Relaxed structures from a DFT study of As on Ge's site next to F on O's site in GeO2 (P42/mnm)

They can include metastable forms and reference structures, such as a clean host or a free molecule. Learned potentials proposed many of the starting structures, and made any amorphous part.

A periodic cell (AsFGe47O95, charge +2), relaxed in HSE06:
144
Lattice="0 8.8155 8.5845 8.8155 0 -8.5845 0 8.8155 -8.5845" pbc="T T T"
O 7.458 7.458 -14.323
Ge 8.808 8.809 -14.295
O 7.961 5.264 -12.872
O 5.264 7.961 -12.872
O 7.96 9.664 -12.886
Ge 6.618 6.619 -12.842
O 7.469 7.469 -11.435
Ge 4.409 8.822 -11.444
O 5.758 10.171 -11.449
O 7.462 11.881 -11.449
Ge 8.812 13.227 -11.448
O 7.967 5.256 -10.014
Ge 6.611 6.611 -10.006
O 5.256 7.968 -10.014
O 3.546 9.682 -10.012
O 7.963 9.673 -10.014
Ge 6.616 11.019 -10.018
O 5.262 12.382 -10.017
O 7.944 14.11 -10.007
O 7.468 3.056 -8.584
Ge 4.407 4.407 -8.584
O 5.754 5.755 -8.584
O 3.055 7.469 -8.584
O 7.463 7.464 -8.584
Ge 4.42 8.828 -8.584
O 5.756 10.177 -8.584
O 7.458 11.884 -8.584
Ge 8.805 13.218 -8.584
O 7.988 0.826 -7.23
Ge 6.575 2.242 -7.163
O 5.253 3.559 -7.155
O 3.558 5.253 -7.155
O 7.967 5.256 -7.154
Ge 2.241 6.575 -7.163
Ge 6.611 6.611 -7.162
O 0.826 7.988 -7.23
O 5.256 7.968 -7.154
O 3.546 9.682 -7.156
O 7.963 9.673 -7.154
Ge 6.616 11.02 -7.151
O 5.262 12.382 -7.152
O 7.944 14.11 -7.162
Ge 2.24 11.056 -7.115
Ge 6.533 15.349 -7.072
O 5.784 1.332 -5.742
O 7.478 3.037 -5.74
O 3.053 3.054 -5.732
Ge 4.405 4.405 -5.718
O 1.332 5.785 -5.742
O 5.757 5.758 -5.735
O 3.036 7.479 -5.74
O 7.469 7.469 -5.733
Ge 4.409 8.822 -5.725
O 1.344 10.16 -5.733
O 5.758 10.171 -5.72
O 3.06 11.876 -5.697
O 7.462 11.881 -5.719
Ge 4.393 13.209 -5.709
Ge 8.812 13.227 -5.72
O 5.736 14.552 -5.668
O 3.555 0.855 -4.294
Ge 6.613 2.204 -4.297
O 5.257 3.544 -4.304
O 0.855 3.556 -4.294
O 3.544 5.258 -4.304
O 7.961 5.264 -4.296
Ge 2.204 6.613 -4.297
Ge 6.618 6.619 -4.326
O 0.848 7.96 -4.301
O 5.264 7.961 -4.296
O 3.555 9.671 -4.29
O 7.96 9.664 -4.283
Ge 2.193 11.009 -4.273
Ge 6.613 11.02 -4.287
O 0.855 12.371 -4.29
O 5.257 12.36 -4.28
O 3.544 14.073 -4.28
Ge 2.204 15.429 -4.287
O 3.059 3.06 -2.887
Ge 0.006 4.409 -2.859
Ge 4.393 4.393 -2.875
O 5.736 5.737 -2.916
O 1.355 5.759 -2.864
O 3.065 7.463 -2.865
Ge 0 8.816 -2.854
Ge 4.411 8.812 -2.864
Ge 8.808 8.809 -2.873
O 1.346 10.162 -2.854
O 3.053 11.869 -2.852
Ge 4.405 13.221 -2.865
O 7.458 7.458 -2.845
O 5.784 10.148 -2.842
O 7.478 11.852 -2.844
O 1.332 14.6 -2.842
O 5.757 14.573 -2.849
O 3.036 16.294 -2.844
Ge 2.24 2.241 -1.469
Ge 6.533 6.533 -1.512
O 0.866 3.547 -1.428
O 3.566 5.263 -1.432
Ge 2.204 6.616 -1.433
O 5.294 7.944 -1.422
O 0.857 7.963 -1.429
O 7.988 9.642 -1.354
O 3.567 9.658 -1.431
Ge 2.203 11.019 -1.426
Ge 6.575 11.057 -1.421
O 0.842 12.383 -1.431
O 5.253 12.374 -1.429
O 3.558 14.069 -1.429
Ge 2.241 15.391 -1.421
O 0.826 16.804 -1.354
As 0.142 0.142 0
O 1.371 1.372 0
O 3.052 3.052 0
Ge 0.012 4.421 0
Ge 4.395 4.396 0
O 1.361 5.757 0
O 5.786 5.787 0
O 3.068 7.458 0
F 7.49 7.491 0
Ge 0 8.816 0
Ge 4.402 8.805 0
O 1.353 10.17 0
O 5.758 10.164 0
O 3.058 11.874 0
O 1.348 14.574 0
O 0.866 3.547 1.428
O 3.566 5.263 1.433
Ge 2.204 6.616 1.434
O 5.294 7.944 1.423
O 0.857 7.963 1.43
O 3.567 9.658 1.432
Ge 2.203 11.019 1.426
O 0.842 12.383 1.432
Ge 0.006 4.409 2.86
O 1.355 5.759 2.865
O 3.065 7.463 2.865
Ge 0 8.816 2.855
Ge 4.411 8.812 2.865
O 1.346 10.162 2.855
O 0.848 7.96 4.302
Ge 2.193 11.009 4.274
O 1.345 10.16 5.734

A periodic cell (AsFGe47O95), relaxed in HSE06:
144
Lattice="0 8.8155 8.5845 8.8155 0 -8.5845 0 8.8155 -8.5845" pbc="T T T"
O 7.471 7.469 -14.307
O 7.966 5.27 -12.875
Ge 6.616 6.616 -12.877
O 5.265 7.967 -12.88
O 7.985 9.646 -12.853
Ge 6.62 11.011 -12.873
Ge 8.811 4.41 -11.444
O 7.465 7.46 -11.436
Ge 4.412 8.816 -11.448
Ge 8.812 8.819 -11.409
O 5.769 10.158 -11.449
O 7.473 11.862 -11.449
O 7.951 5.25 -10.004
Ge 6.608 6.608 -10.014
O 5.258 7.954 -10.015
O 3.578 9.68 -10.027
O 7.96 9.671 -10
Ge 6.608 11.023 -10.013
O 5.27 12.361 -10.022
O 7.951 14.053 -10.027
O 7.483 3.011 -8.559
O 5.746 5.759 -8.585
O 3.037 7.479 -8.584
O 7.462 7.461 -8.585
Ge 4.404 8.817 -8.586
O 1.45 10.226 -8.617
O 5.757 10.167 -8.584
O 7.464 11.874 -8.584
Ge 4.408 13.223 -8.579
Ge 8.814 13.227 -8.586
O 7.405 16.181 -8.617
O 5.218 3.598 -7.16
O 3.538 5.278 -7.15
O 7.954 5.255 -7.16
Ge 6.605 6.614 -7.158
O 5.258 7.959 -7.157
O 7.96 9.671 -7.168
Ge 2.23 11.029 -7.16
Ge 6.605 11.026 -7.155
Ge 6.602 15.401 -7.16
Ge 6.498 2.317 -7.131
Ge 2.194 6.621 -7.122
O 3.562 9.667 -7.146
O 5.262 12.369 -7.14
O 7.964 14.069 -7.146
O 0.901 7.915 -7.021
F 7.85 0.965 -6.794
Ge 8.813 8.818 -5.757
O 5.708 1.395 -5.714
O 3.055 3.065 -5.723
O 7.42 3.107 -5.714
Ge 4.385 4.431 -5.703
Ge 8.813 4.415 -5.723
O 1.374 5.722 -5.688
O 5.751 5.761 -5.723
O 3.094 7.442 -5.688
O 7.465 7.461 -5.737
Ge 4.411 8.81 -5.717
O 1.347 10.16 -5.723
O 5.754 10.168 -5.727
O 3.055 11.872 -5.719
O 7.463 11.877 -5.727
Ge 4.404 13.227 -5.723
O 5.759 14.576 -5.719
Ge 0.09 8.725 -5.634
O 5.258 3.558 -4.291
O 3.557 5.258 -4.272
O 7.965 5.264 -4.293
Ge 2.227 6.589 -4.267
Ge 6.616 6.615 -4.298
O 5.273 7.971 -4.287
O 3.545 9.665 -4.29
O 7.953 9.678 -4.347
Ge 2.2 11.015 -4.293
Ge 6.602 11.029 -4.302
O 0.849 12.366 -4.295
O 5.255 12.376 -4.298
O 3.551 14.08 -4.29
Ge 2.206 15.425 -4.291
O 0.885 7.931 -4.214
O 3.064 3.065 -2.873
Ge 4.419 4.397 -2.854
O 5.75 5.751 -2.873
O 7.464 7.449 -2.878
Ge 4.406 8.82 -2.859
Ge 8.803 8.828 -2.948
O 1.355 10.166 -2.852
O 5.726 10.193 -2.875
O 3.059 11.876 -2.863
O 7.438 11.905 -2.875
Ge 0 13.219 -2.863
Ge 4.41 13.221 -2.867
O 1.345 14.581 -2.861
O 5.755 14.572 -2.863
O 3.05 16.286 -2.861
O 1.356 5.746 -2.844
O 3.069 7.459 -2.844
O 7.927 9.704 -1.611
O 0.836 16.795 -1.49
Ge 2.24 2.233 -1.445
O 0.849 3.555 -1.434
O 3.557 5.258 -1.437
Ge 2.214 6.602 -1.422
Ge 6.582 6.576 -1.445
O 0.857 7.959 -1.415
O 5.261 7.967 -1.434
O 3.565 9.68 -1.419
Ge 2.207 11.023 -1.43
Ge 6.602 11.029 -1.446
O 0.861 12.373 -1.43
O 5.255 12.376 -1.416
O 3.545 14.086 -1.441
Ge 2.204 15.427 -1.428
As 8.788 8.843 -0.121
O 3.095 3.097 0.001
Ge 0.009 4.403 0.003
O 5.719 5.721 0.001
O 1.355 5.753 0.006
O 3.063 7.46 0.006
Ge 0.002 8.813 0.001
Ge 4.413 8.806 0.003
O 5.804 10.148 0.026
O 1.355 10.169 -0.001
O 3.056 11.885 0
Ge 4.373 13.258 -0.011
O 1.336 14.594 0
O 0.853 3.55 1.438
O 3.55 5.266 1.447
Ge 2.21 6.606 1.435
O 0.857 7.959 1.421
O 5.265 7.962 1.438
O 3.56 9.677 1.424
Ge 2.201 11.026 1.427
O 0.857 12.373 1.427
O 1.355 10.166 2.848
O 1.347 5.76 2.863
O 3.055 7.468 2.863
Ge 4.401 8.818 2.862
Ge 0.006 13.221 2.867
O 0.852 7.963 4.257
O 3.551 9.666 4.291
Ge 2.2 11.015 4.286
O 0.844 12.358 4.298
O 1.366 10.167 5.706

A periodic cell (AsFGe47O95, charge +2), relaxed in DD-r2SCAN (24.9% exact exchange):
144
Lattice="0 8.7384 8.5328 8.7384 0 -8.5328 0 8.7384 -8.5328" pbc="T T T"
O 7.396 7.396 -14.236
Ge 8.731 8.732 -14.207
O 7.889 5.221 -12.794
Ge 6.56 6.561 -12.764
O 5.22 7.889 -12.794
O 7.888 9.583 -12.807
O 7.406 7.407 -11.366
Ge 4.37 8.745 -11.374
O 5.705 10.08 -11.379
O 7.4 11.781 -11.38
Ge 8.736 13.112 -11.379
O 7.895 5.213 -9.953
O 5.213 7.895 -9.953
O 3.513 9.6 -9.951
O 7.891 9.591 -9.953
Ge 6.558 10.924 -9.957
O 5.219 12.272 -9.956
Ge 6.553 6.554 -9.946
O 7.873 13.99 -9.945
O 7.407 3.03 -8.532
Ge 4.368 4.369 -8.532
O 5.702 5.702 -8.532
O 3.029 7.408 -8.532
O 7.401 7.402 -8.532
Ge 4.381 8.75 -8.532
O 5.703 10.086 -8.532
O 7.396 11.784 -8.532
Ge 8.729 13.103 -8.532
O 7.914 0.819 -7.187
O 0.819 7.915 -7.187
Ge 6.52 2.219 -7.12
O 5.21 3.525 -7.112
O 3.524 5.211 -7.112
O 7.895 5.213 -7.111
Ge 2.219 6.521 -7.12
Ge 6.553 6.554 -7.119
O 5.213 7.895 -7.111
O 3.513 9.6 -7.113
O 7.891 9.591 -7.111
Ge 6.558 10.924 -7.108
Ge 2.221 10.96 -7.074
O 5.219 12.272 -7.108
O 7.873 13.99 -7.119
Ge 6.476 15.215 -7.028
O 5.731 1.318 -5.706
O 3.029 3.03 -5.697
O 7.416 3.012 -5.705
Ge 4.366 4.367 -5.685
O 1.317 5.732 -5.706
O 5.704 5.705 -5.7
O 3.012 7.417 -5.705
O 7.406 7.407 -5.698
Ge 4.37 8.745 -5.69
O 1.329 10.068 -5.7
O 5.705 10.08 -5.685
O 3.035 11.774 -5.663
O 7.4 11.781 -5.685
Ge 4.355 13.094 -5.673
Ge 8.736 13.112 -5.685
O 5.684 14.423 -5.634
O 3.522 0.851 -4.267
Ge 6.555 2.185 -4.27
O 0.85 3.522 -4.267
O 5.214 3.511 -4.278
O 3.511 5.215 -4.278
O 7.889 5.221 -4.27
Ge 2.185 6.556 -4.27
Ge 6.56 6.561 -4.3
O 0.844 7.888 -4.274
O 5.22 7.889 -4.27
O 3.522 9.589 -4.264
O 7.888 9.583 -4.258
Ge 6.555 10.924 -4.261
O 5.214 12.25 -4.253
O 0.85 12.261 -4.264
O 3.511 13.954 -4.253
Ge 2.185 15.294 -4.261
Ge 2.174 10.913 -4.248
O 3.035 3.036 -2.868
Ge 4.355 4.355 -2.858
O 5.684 5.685 -2.897
Ge 8.731 8.732 -2.857
Ge 0.006 4.371 -2.841
O 1.341 5.706 -2.846
O 3.042 7.4 -2.847
O 7.396 7.396 -2.828
Ge 0 8.739 -2.836
Ge 4.373 8.736 -2.846
O 1.332 10.071 -2.837
O 5.731 10.056 -2.825
O 3.029 11.768 -2.835
O 7.416 11.751 -2.827
Ge 4.366 13.105 -2.846
O 5.704 14.443 -2.831
O 1.317 14.47 -2.825
O 3.012 16.155 -2.827
Ge 2.221 2.221 -1.458
Ge 6.476 6.477 -1.503
O 0.861 3.514 -1.419
O 3.533 5.22 -1.423
Ge 2.185 6.558 -1.424
O 0.852 7.891 -1.42
O 5.251 7.874 -1.412
O 3.533 9.577 -1.422
Ge 2.184 10.923 -1.417
Ge 6.52 10.958 -1.412
O 0.838 12.272 -1.422
O 5.21 12.263 -1.42
O 3.524 13.949 -1.42
Ge 2.219 15.259 -1.412
O 7.914 9.558 -1.345
O 0.819 16.653 -1.345
As 0.136 0.137 0.001
O 1.356 1.357 0.001
O 3.029 3.03 0.001
Ge 0.011 4.382 0.001
Ge 4.359 4.36 0.001
O 1.347 5.704 0.001
O 5.734 5.734 0.001
O 3.045 7.396 0.001
F 7.428 7.429 0.001
Ge 0 8.739 0.001
Ge 4.364 8.73 0.001
O 1.339 10.078 0.001
O 5.706 10.072 0.001
O 3.034 11.773 0.001
O 1.333 14.445 0.001
O 0.861 3.514 1.42
O 3.533 5.22 1.425
Ge 2.185 6.558 1.425
O 0.852 7.891 1.422
O 5.251 7.874 1.414
O 3.533 9.577 1.423
Ge 2.184 10.923 1.418
O 0.838 12.272 1.423
Ge 0.006 4.371 2.843
O 1.341 5.706 2.848
O 3.042 7.4 2.848
Ge 0 8.739 2.837
Ge 4.373 8.736 2.848
O 1.332 10.071 2.838
Ge 2.174 10.913 4.249
O 0.844 7.888 4.275
O 1.329 10.068 5.701

A periodic cell (AsFGe47O95), relaxed in DD-r2SCAN (24.9% exact exchange):
144
Lattice="0 8.7384 8.5328 8.7384 0 -8.5328 0 8.7384 -8.5328" pbc="T T T"
O 7.408 7.405 -14.221
O 7.894 5.226 -12.797
Ge 6.557 6.557 -12.8
O 5.221 7.893 -12.801
O 7.912 9.565 -12.773
Ge 6.562 10.914 -12.793
Ge 8.734 4.37 -11.375
O 7.403 7.396 -11.367
Ge 4.374 8.738 -11.378
O 5.716 10.067 -11.379
O 7.41 11.761 -11.379
Ge 8.735 8.742 -11.342
Ge 6.551 6.55 -9.954
O 5.215 7.881 -9.954
O 3.547 9.598 -9.967
Ge 6.551 10.925 -9.952
O 5.226 12.251 -9.961
O 7.878 13.93 -9.967
O 7.879 5.205 -9.943
O 7.888 9.588 -9.94
O 1.441 10.13 -8.57
O 7.347 16.036 -8.57
O 7.423 2.984 -8.506
O 5.693 5.706 -8.533
O 3.014 7.416 -8.532
O 7.401 7.398 -8.534
Ge 4.366 8.74 -8.534
O 5.705 10.074 -8.532
O 7.402 11.772 -8.532
Ge 4.37 13.107 -8.527
Ge 8.737 13.111 -8.534
Ge 6.445 2.293 -7.085
O 5.175 3.563 -7.117
O 3.504 5.234 -7.107
O 7.883 5.211 -7.118
Ge 2.175 6.563 -7.08
Ge 6.548 6.555 -7.115
O 5.215 7.886 -7.114
O 3.529 9.585 -7.103
O 7.888 9.588 -7.124
Ge 2.209 10.929 -7.118
Ge 6.548 10.929 -7.112
O 5.219 12.257 -7.097
O 7.891 13.947 -7.103
Ge 6.547 15.268 -7.118
O 0.895 7.843 -6.978
F 7.77 0.968 -6.723
O 5.651 1.383 -5.677
O 3.031 3.039 -5.689
O 7.355 3.087 -5.677
Ge 4.347 4.391 -5.669
Ge 8.736 4.376 -5.687
O 1.359 5.669 -5.654
O 5.699 5.707 -5.689
O 3.069 7.379 -5.654
O 7.403 7.398 -5.702
Ge 4.373 8.732 -5.683
Ge 8.736 8.74 -5.722
O 1.333 10.068 -5.688
O 5.701 10.076 -5.692
O 3.031 11.771 -5.685
O 7.401 11.775 -5.692
Ge 4.366 13.111 -5.688
O 5.706 14.445 -5.685
Ge 0.088 8.65 -5.603
O 5.214 3.524 -4.264
O 7.893 5.221 -4.267
Ge 6.559 6.557 -4.273
O 5.23 7.898 -4.261
O 3.512 9.582 -4.264
O 7.882 9.595 -4.321
Ge 2.181 10.919 -4.267
Ge 6.544 10.932 -4.276
O 0.845 12.255 -4.268
O 5.211 12.265 -4.272
O 3.517 13.96 -4.263
Ge 2.186 15.29 -4.265
O 3.524 5.214 -4.247
Ge 2.207 6.531 -4.242
O 0.878 7.86 -4.191
O 3.04 3.04 -2.856
O 5.698 5.698 -2.856
O 7.404 7.386 -2.862
Ge 8.728 8.748 -2.931
O 5.673 10.101 -2.857
O 7.375 11.803 -2.857
Ge 4.38 4.358 -2.837
O 1.341 5.693 -2.827
O 3.045 7.397 -2.827
Ge 4.368 8.742 -2.842
O 1.342 10.074 -2.834
O 3.036 11.774 -2.845
Ge 0 13.103 -2.845
Ge 4.371 13.105 -2.849
O 5.702 14.441 -2.845
O 1.328 14.454 -2.841
O 3.023 16.148 -2.841
O 7.854 9.622 -1.61
O 0.825 16.652 -1.469
Ge 2.222 2.212 -1.437
O 0.844 3.52 -1.426
O 3.523 5.215 -1.428
Ge 2.194 6.544 -1.414
Ge 6.526 6.516 -1.437
O 0.852 7.886 -1.407
O 5.219 7.894 -1.426
O 3.533 9.597 -1.41
Ge 2.188 10.925 -1.421
Ge 6.543 10.934 -1.437
O 0.857 12.262 -1.421
O 5.212 12.265 -1.406
O 3.511 13.965 -1.432
Ge 2.182 15.295 -1.417
As 8.696 8.781 -0.124
O 3.069 3.071 0.001
Ge 0.01 4.362 0.003
O 1.341 5.699 0.006
O 5.667 5.669 0.001
O 3.039 7.397 0.006
Ge 0.002 8.736 0.001
Ge 4.376 8.728 0.003
O 1.34 10.076 -0.001
O 5.754 10.054 0.027
O 3.032 11.783 0
Ge 4.334 13.142 -0.009
O 1.322 14.463 0.001
O 0.848 3.514 1.43
O 3.516 5.222 1.438
Ge 2.19 6.548 1.427
O 0.852 7.886 1.413
O 5.224 7.89 1.43
O 3.527 9.593 1.415
Ge 2.183 10.928 1.418
O 0.852 12.261 1.419
O 1.333 5.706 2.846
O 3.032 7.405 2.846
Ge 4.363 8.74 2.845
O 1.34 10.073 2.83
Ge 0.006 13.104 2.85
O 0.849 7.89 4.232
O 3.517 9.583 4.266
Ge 2.182 10.918 4.26
O 0.84 12.246 4.272
O 1.352 10.073 5.671

A periodic cell (AsFGe47O95, charge +2), relaxed in r2SCAN:
144
Lattice="0 8.8232 8.6103 8.8232 0 -8.6103 0 8.8232 -8.6103" pbc="T T T"
O 7.466 7.466 -14.364
Ge 8.816 8.817 -14.335
O 7.966 5.27 -12.91
Ge 6.624 6.625 -12.88
O 5.27 7.967 -12.91
O 7.965 9.675 -12.922
O 7.477 7.477 -11.469
Ge 4.413 8.83 -11.478
O 5.762 10.18 -11.483
O 7.47 11.893 -11.483
Ge 8.82 13.239 -11.483
O 7.973 5.263 -10.044
Ge 6.616 6.617 -10.036
O 5.262 7.974 -10.044
O 3.548 9.692 -10.042
O 7.968 9.683 -10.043
Ge 6.621 11.03 -10.047
O 5.268 12.392 -10.047
O 7.951 14.124 -10.036
O 7.477 3.06 -8.61
Ge 4.411 4.411 -8.61
O 5.758 5.759 -8.61
O 3.059 7.477 -8.61
O 7.471 7.472 -8.61
Ge 4.424 8.835 -8.61
O 5.76 10.185 -8.61
O 7.466 11.896 -8.61
Ge 8.813 13.23 -8.61
O 7.99 0.829 -7.247
Ge 6.582 2.243 -7.184
O 5.259 3.561 -7.176
O 3.56 5.26 -7.176
O 7.973 5.263 -7.176
Ge 2.242 6.582 -7.184
Ge 6.616 6.617 -7.183
O 0.829 7.991 -7.247
O 5.262 7.974 -7.176
O 3.548 9.692 -7.177
O 7.968 9.683 -7.176
Ge 6.621 11.03 -7.172
O 5.268 12.392 -7.173
O 7.951 14.124 -7.183
Ge 2.243 11.067 -7.136
Ge 6.539 15.363 -7.093
O 5.788 1.332 -5.758
O 7.487 3.041 -5.756
O 1.332 5.789 -5.758
O 5.761 5.762 -5.752
O 3.04 7.487 -5.756
O 7.477 7.477 -5.751
O 1.345 10.168 -5.75
O 3.057 3.058 -5.749
Ge 4.409 4.41 -5.736
Ge 4.413 8.83 -5.742
O 5.762 10.18 -5.737
O 3.064 11.887 -5.714
O 7.47 11.893 -5.736
Ge 4.397 13.221 -5.725
Ge 8.82 13.239 -5.737
O 5.741 14.564 -5.685
O 3.558 0.858 -4.306
Ge 6.619 2.207 -4.309
O 5.263 3.547 -4.317
O 0.857 3.558 -4.306
O 3.546 5.264 -4.317
O 7.966 5.27 -4.309
Ge 2.206 6.619 -4.309
Ge 6.624 6.625 -4.339
O 0.851 7.966 -4.312
O 5.27 7.967 -4.309
O 3.558 9.681 -4.303
O 7.965 9.675 -4.297
Ge 2.195 11.019 -4.285
Ge 6.619 11.03 -4.3
O 0.857 12.381 -4.303
O 5.263 12.37 -4.292
O 3.546 14.087 -4.292
Ge 2.206 15.443 -4.3
O 3.063 3.064 -2.895
Ge 0.006 4.413 -2.867
Ge 4.397 4.398 -2.884
O 5.741 5.741 -2.924
O 1.356 5.763 -2.872
O 3.07 7.471 -2.873
O 7.466 7.466 -2.855
Ge 0 8.824 -2.861
Ge 4.415 8.821 -2.872
Ge 8.816 8.817 -2.884
O 1.346 10.17 -2.862
O 5.788 10.155 -2.851
O 3.057 11.881 -2.86
O 7.487 11.864 -2.853
Ge 4.409 13.233 -2.873
O 1.332 14.612 -2.851
O 5.761 14.585 -2.857
O 3.04 16.31 -2.853
Ge 2.243 2.244 -1.473
Ge 6.539 6.54 -1.516
O 0.868 3.549 -1.432
O 3.568 5.269 -1.436
Ge 2.206 6.622 -1.437
O 0.859 7.969 -1.433
O 5.3 7.951 -1.426
O 3.569 9.668 -1.435
O 7.99 9.653 -1.362
Ge 2.206 11.029 -1.43
Ge 6.582 11.066 -1.425
O 0.844 12.393 -1.435
O 5.259 12.384 -1.433
O 3.56 14.083 -1.433
Ge 2.242 15.406 -1.425
O 0.829 16.814 -1.362
As 0.14 0.141 0.001
O 1.374 1.374 0.001
O 3.057 3.057 0.001
Ge 0.011 4.425 0.001
Ge 4.4 4.401 0.001
O 1.361 5.761 0.001
O 5.789 5.789 0.001
O 3.073 7.466 0.001
F 7.494 7.494 0.001
Ge 0 8.824 0.001
Ge 4.406 8.814 0.001
O 1.354 10.178 0.001
O 5.762 10.172 0.001
O 3.062 11.886 0.001
O 1.348 14.586 0.001
O 0.868 3.549 1.433
O 3.568 5.269 1.438
Ge 2.206 6.622 1.438
O 0.859 7.969 1.434
O 5.3 7.951 1.427
O 3.569 9.668 1.436
Ge 2.206 11.029 1.431
O 0.844 12.393 1.436
Ge 0.006 4.413 2.869
O 1.356 5.763 2.874
O 3.07 7.471 2.874
Ge 0 8.824 2.862
Ge 4.415 8.821 2.874
O 1.346 10.17 2.863
O 0.851 7.966 4.313
Ge 2.195 11.019 4.287
O 1.345 10.169 5.751

A periodic cell (AsFGe47O95), relaxed in r2SCAN:
144
Lattice="0 8.8232 8.6103 8.8232 0 -8.6103 0 8.8232 -8.6103" pbc="T T T"
O 7.479 7.477 -14.35
O 7.972 5.277 -12.913
Ge 6.621 6.621 -12.915
O 5.271 7.972 -12.918
O 7.99 9.656 -12.892
Ge 6.626 11.021 -12.911
Ge 8.818 4.413 -11.478
O 7.473 7.468 -11.47
Ge 4.416 8.823 -11.482
O 5.773 10.166 -11.483
O 7.481 11.873 -11.483
Ge 8.819 8.827 -11.443
O 3.579 9.689 -10.056
O 5.275 12.371 -10.052
O 7.957 14.067 -10.056
O 7.957 5.255 -10.033
Ge 6.614 6.614 -10.043
O 5.264 7.959 -10.044
O 7.966 9.68 -10.03
Ge 6.614 11.032 -10.043
O 7.494 3.012 -8.584
O 5.75 5.762 -8.61
O 3.04 7.487 -8.61
O 7.47 7.468 -8.611
Ge 4.408 8.824 -8.612
O 1.448 10.232 -8.641
O 5.76 10.174 -8.609
O 7.472 11.886 -8.609
Ge 4.412 13.234 -8.605
Ge 8.822 13.238 -8.612
O 7.415 16.198 -8.641
Ge 6.506 2.317 -7.152
O 5.224 3.599 -7.181
O 3.54 5.283 -7.172
O 7.96 5.261 -7.181
Ge 6.611 6.619 -7.179
O 5.264 7.964 -7.178
O 3.563 9.676 -7.167
O 7.966 9.68 -7.189
Ge 2.232 11.038 -7.18
Ge 6.611 11.036 -7.176
O 5.268 12.378 -7.161
O 7.97 14.083 -7.167
Ge 6.608 15.415 -7.18
Ge 2.197 6.625 -7.144
O 0.899 7.924 -7.047
F 7.859 0.964 -6.82
O 7.473 7.468 -5.753
Ge 8.821 8.825 -5.773
O 5.713 1.394 -5.731
O 3.059 3.068 -5.74
O 7.429 3.11 -5.731
Ge 4.389 4.434 -5.72
Ge 8.821 4.418 -5.739
O 1.373 5.727 -5.706
O 5.755 5.764 -5.74
O 3.096 7.45 -5.706
Ge 0.089 8.734 -5.651
Ge 4.414 8.817 -5.734
O 1.345 10.167 -5.74
O 5.757 10.176 -5.743
O 3.059 11.883 -5.735
O 7.471 11.889 -5.743
Ge 4.408 13.238 -5.739
O 5.763 14.587 -5.735
O 7.959 9.687 -4.359
O 5.264 3.559 -4.303
O 3.559 5.264 -4.285
O 7.97 5.27 -4.306
Ge 2.229 6.594 -4.28
Ge 6.622 6.621 -4.311
O 5.278 7.977 -4.299
O 3.546 9.674 -4.303
Ge 2.201 11.025 -4.305
Ge 6.607 11.039 -4.315
O 0.851 12.375 -4.308
O 5.261 12.386 -4.311
O 3.553 14.093 -4.302
Ge 2.207 15.439 -4.304
O 0.886 7.937 -4.228
Ge 8.81 8.836 -2.956
O 3.068 3.069 -2.881
Ge 4.423 4.4 -2.863
O 1.356 5.75 -2.853
O 5.754 5.755 -2.881
O 3.073 7.467 -2.853
O 7.472 7.457 -2.886
Ge 4.41 8.828 -2.868
O 1.355 10.173 -2.859
O 5.729 10.201 -2.884
O 3.063 11.887 -2.871
O 7.445 11.917 -2.884
Ge 0 13.23 -2.872
Ge 4.414 13.232 -2.875
O 1.345 14.592 -2.87
O 5.759 14.583 -2.871
O 3.055 16.301 -2.87
O 7.933 9.713 -1.616
O 0.84 16.806 -1.495
Ge 2.241 2.234 -1.449
O 0.85 3.555 -1.438
O 3.559 5.264 -1.441
Ge 2.216 6.607 -1.426
Ge 6.589 6.582 -1.449
O 0.859 7.964 -1.419
O 5.268 7.973 -1.438
O 3.567 9.689 -1.423
Ge 2.209 11.032 -1.433
Ge 6.609 11.037 -1.45
O 0.863 12.382 -1.434
O 5.262 12.385 -1.419
O 3.548 14.098 -1.444
Ge 2.206 15.44 -1.433
As 8.799 8.847 -0.118
O 3.097 3.099 0.002
Ge 0.009 4.406 0.004
O 5.724 5.726 0.002
O 1.355 5.756 0.006
O 3.067 7.467 0.006
Ge 0.002 8.821 0.002
Ge 4.417 8.814 0.004
O 1.354 10.176 0
O 5.81 10.152 0.027
O 3.06 11.896 0
Ge 4.378 13.268 -0.01
O 1.335 14.606 0.001
O 0.855 3.551 1.443
Ge 2.212 6.611 1.44
O 0.859 7.964 1.426
O 5.271 7.968 1.443
O 3.562 9.686 1.429
Ge 2.203 11.035 1.431
O 0.859 12.383 1.432
O 3.552 5.271 1.452
O 1.347 5.764 2.872
O 3.059 7.476 2.872
Ge 4.405 8.825 2.871
O 1.355 10.174 2.857
Ge 0.005 13.232 2.876
O 0.854 7.969 4.271
O 3.553 9.676 4.304
Ge 2.202 11.024 4.3
O 0.846 12.368 4.311
O 1.366 10.174 5.724
